Relaxed structures: P42/mnm SnO2(100) on P63/mmc MoTe2(0001)

6 cells of SnO2(100) on 8 of MoTe2(0001), with [001] along [1-100]; the film is strained by −0.5% and −4.2% in the plane and +2.8% along its normal. The learned potential PET-MAD placed the film on the substrate, for up to three pairs of terminations. DFT then relaxed up to 6 Å on each side of the interface, with the rest of the substrate held and the rest of the film rigid, and the same atoms of each slab alone.

The strained slab of P42/mnm SnO2(100) alone (96 O and 48 Sn atoms), relaxed in r2SCAN+rVV10:
144
Lattice="0 6.1415 0 -14.1833 0 0 0 0 33.6" pbc="T T F"
O -13.685 0.469 7.194
O -8.957 0.469 7.194
O -4.23 0.47 7.194
O -13.685 3.54 7.194
O -8.957 3.54 7.194
O -4.229 3.54 7.194
Sn -13.047 2.005 8.252
Sn -8.319 2.005 8.252
Sn -3.591 2.005 8.252
Sn -13.047 5.075 8.252
Sn -8.319 5.076 8.252
Sn -3.591 5.076 8.252
O -11.906 0.47 9.094
O -7.178 0.47 9.094
O -2.45 0.47 9.094
O -11.906 3.54 9.094
O -7.178 3.54 9.094
O -2.451 3.54 9.094
O -9.612 2.005 9.821
O -4.884 2.005 9.821
O -0.157 2.005 9.821
O -9.612 5.076 9.821
O -4.885 5.076 9.821
O -0.157 5.076 9.821
Sn -10.629 0.47 10.698
Sn -5.901 0.47 10.698
Sn -1.173 0.47 10.698
Sn -10.629 3.541 10.698
Sn -5.901 3.541 10.698
Sn -1.173 3.541 10.698
O -11.598 2.005 11.616
O -6.87 2.005 11.616
O -2.143 2.005 11.616
O -11.598 5.076 11.616
O -6.87 5.076 11.616
O -2.143 5.076 11.616
O -13.959 0.47 12.215
O -9.232 0.47 12.214
O -4.504 0.47 12.215
O -13.959 3.54 12.214
O -9.232 3.54 12.215
O -4.504 3.54 12.215
Sn -13.002 2.005 13.136
Sn -8.274 2.005 13.136
Sn -3.546 2.005 13.136
Sn -13.002 5.075 13.136
Sn -8.274 5.075 13.136
Sn -3.546 5.075 13.136
O -12.078 0.474 14.096
O -7.35 0.474 14.096
O -2.622 0.474 14.096
O -12.078 3.544 14.096
O -7.35 3.544 14.096
O -2.622 3.544 14.096
O -9.714 2.009 14.62
O -4.986 2.009 14.62
O -0.258 2.009 14.62
O -9.714 5.08 14.62
O -4.986 5.08 14.62
O -0.258 5.08 14.62
Sn -10.638 0.47 15.579
Sn -5.91 0.47 15.579
Sn -1.182 0.47 15.579
Sn -10.638 3.541 15.579
Sn -5.91 3.541 15.579
Sn -1.182 3.541 15.579
O -11.565 2.001 16.537
O -6.837 2.001 16.537
O -2.109 2.001 16.537
O -11.565 5.072 16.537
O -6.837 5.072 16.537
O -2.109 5.072 16.537
O -13.928 0.465 17.064
O -9.2 0.465 17.064
O -4.472 0.465 17.064
O -13.928 3.536 17.064
O -9.2 3.536 17.064
O -4.472 3.536 17.064
Sn -13.002 2.005 18.022
Sn -8.274 2.005 18.022
Sn -3.546 2.005 18.022
Sn -13.002 5.075 18.022
Sn -8.274 5.075 18.022
Sn -3.546 5.075 18.022
O -12.078 0.474 18.982
O -7.35 0.474 18.982
O -2.622 0.474 18.982
O -12.078 3.544 18.982
O -7.35 3.544 18.982
O -2.622 3.544 18.982
O -9.714 2.009 19.505
O -4.986 2.009 19.505
O -0.258 2.009 19.505
O -9.714 5.08 19.505
O -4.986 5.08 19.505
O -0.258 5.08 19.505
Sn -10.638 0.47 20.465
Sn -5.91 0.47 20.465
Sn -1.182 0.47 20.465
Sn -10.638 3.541 20.465
Sn -5.91 3.541 20.465
Sn -1.182 3.541 20.465
O -11.597 2.005 21.385
O -6.869 2.005 21.385
O -2.141 2.005 21.385
O -11.597 5.076 21.385
O -6.869 5.076 21.385
O -2.141 5.076 21.385
O -13.964 0.468 21.99
O -9.236 0.468 21.99
O -4.509 0.468 21.99
O -13.964 3.539 21.99
O -9.236 3.539 21.99
O -4.509 3.539 21.99
Sn -12.991 2.003 22.905
Sn -8.263 2.003 22.905
Sn -3.535 2.003 22.905
Sn -12.991 5.074 22.905
Sn -8.263 5.074 22.905
Sn -3.535 5.074 22.905
O -11.976 0.469 23.783
O -7.249 0.469 23.783
O -2.521 0.469 23.783
O -11.976 3.539 23.783
O -7.249 3.539 23.783
O -2.521 3.539 23.783
O -9.546 2.004 24.509
O -4.819 2.004 24.509
O -0.091 2.004 24.509
O -9.546 5.075 24.509
O -4.819 5.075 24.509
O -0.091 5.075 24.509
Sn -10.678 0.469 25.356
Sn -5.951 0.469 25.356
Sn -1.223 0.469 25.356
Sn -10.678 3.54 25.356
Sn -5.951 3.54 25.356
Sn -1.223 3.54 25.356
O -11.313 2.004 26.415
O -6.585 2.004 26.415
O -1.857 2.004 26.415
O -11.313 5.075 26.415
O -6.585 5.075 26.415
O -1.857 5.075 26.415
